Relaxed surfaces of Nb4GaGeC2 (P-6m2)

Miller indices refer to the conventional cell with roughly a = 3.2 Å, c = 13.2 Å. A slab's termination, or an adsorbate's site, needn't be the most stable one. Unless it was free, the lattice is the bulk crystal's, which may come from another functional.

A (10-10) slab (6 C, 3 Ga, 3 Ge and 12 Nb atoms), relaxed in RPBE with the first 8 atoms held:
24
Lattice="3.2144 0 0 0 13.2073 0 0 0 24.0591" pbc="T T F"
Nb 0 2.175 11.102
Ge 0 6.604 11.102
Nb 0 11.032 11.102
C 1.607 3.358 12.03
C 1.607 9.85 12.03
Ga 0 0 12.957
Nb 0 4.564 12.957
Nb 0 8.643 12.957
Ga 0 0 7.591
Nb 1.607 2.133 8.55
Nb 1.607 11.075 8.55
C 0 3.436 9.175
C 0 9.771 9.175
Nb 1.607 4.519 10.209
Nb 1.607 8.688 10.209
Ga 1.607 0 10.275
Nb 1.607 2.212 13.841
Nb 1.607 10.995 13.841
Ge 1.607 6.604 13.908
C 0 3.264 14.894
C 0 9.944 14.894
Nb 1.607 4.563 15.577
Nb 1.607 8.644 15.577
Ge 0 6.604 16.563

A (10-10) slab with O added as an adsorbate (12 C, 6 Ga, 6 Ge, 24 Nb and 1 O atoms), relaxed in RPBE with the first 32 atoms held:
49
Lattice="6.4287 0 0 0 13.2073 0 0 0 24.0591" pbc="T T F"
Ge 0 6.604 6.246
Ge 3.214 6.604 6.246
Nb 1.607 4.563 7.232
Nb 4.822 4.563 7.232
Nb 1.607 8.644 7.232
Nb 4.822 8.644 7.232
C 0 3.264 7.915
C 3.214 3.264 7.915
C 0 9.944 7.915
C 3.214 9.944 7.915
Ge 1.607 6.604 8.901
Ge 4.822 6.604 8.901
Nb 1.607 2.212 8.968
Nb 4.822 2.212 8.968
Nb 1.607 10.995 8.968
Nb 4.822 10.995 8.968
Ga 0 0 9.852
Ga 3.214 0 9.852
Nb 0 4.564 9.852
Nb 3.214 4.564 9.852
Nb 0 8.643 9.852
Nb 3.214 8.643 9.852
C 1.607 3.358 10.78
C 4.822 3.358 10.78
C 1.607 9.85 10.78
C 4.822 9.85 10.78
Nb 0 2.175 11.707
Nb 3.214 2.175 11.707
Ge 0 6.604 11.707
Ge 3.214 6.604 11.707
Nb 0 11.032 11.707
Nb 3.214 11.032 11.707
Ga 1.581 0.015 12.582
Ga 4.848 0.015 12.581
Nb 1.622 4.541 12.58
Nb 4.807 4.541 12.58
Nb 1.603 8.673 12.584
Nb 4.825 8.673 12.584
C 0 3.498 13.536
C 3.214 3.46 13.635
C 0 9.742 13.629
C 3.214 9.731 13.632
Nb 1.621 11.024 14.247
Nb 4.808 11.024 14.246
Nb 1.554 2.188 14.297
Nb 4.875 2.188 14.297
Ga 3.214 13.191 15.112
Ga 0 12.956 15.393
O 0 1.671 15.665

A (10-10) slab with O added as an adsorbate (12 C, 6 Ga, 6 Ge, 24 Nb and 1 O atoms), relaxed in RPBE with the first 32 atoms held:
49
Lattice="6.4287 0 0 0 13.2073 0 0 0 24.0591" pbc="T T F"
Ge 0 6.604 6.246
Ge 3.214 6.604 6.246
Nb 1.607 4.563 7.232
Nb 4.822 4.563 7.232
Nb 1.607 8.644 7.232
Nb 4.822 8.644 7.232
C 0 3.264 7.915
C 3.214 3.264 7.915
C 0 9.944 7.915
C 3.214 9.944 7.915
Ge 1.607 6.604 8.901
Ge 4.822 6.604 8.901
Nb 1.607 2.212 8.968
Nb 4.822 2.212 8.968
Nb 1.607 10.995 8.968
Nb 4.822 10.995 8.968
Ga 0 0 9.852
Ga 3.214 0 9.852
Nb 0 4.564 9.852
Nb 3.214 4.564 9.852
Nb 0 8.643 9.852
Nb 3.214 8.643 9.852
C 1.607 3.358 10.78
C 4.822 3.358 10.78
C 1.607 9.85 10.78
C 4.822 9.85 10.78
Nb 0 2.175 11.707
Nb 3.214 2.175 11.707
Ge 0 6.604 11.707
Ge 3.214 6.604 11.707
Nb 0 11.032 11.707
Nb 3.214 11.032 11.707
Ga 4.822 0.016 12.514
Ga 1.607 0.058 12.521
Nb 1.607 4.522 12.592
Nb 4.822 4.563 12.572
Nb 1.607 8.665 12.58
Nb 4.822 8.671 12.585
C 0.007 3.464 13.571
C 3.208 3.464 13.571
C 3.224 9.742 13.617
C 6.419 9.742 13.617
Nb 4.822 2.163 14.184
Nb 1.607 11.035 14.22
Nb 4.822 11.056 14.25
Nb 1.607 2.421 14.753
Ga 0.025 0.012 15.047
Ga 3.19 0.012 15.047
O 1.607 3.1 16.349
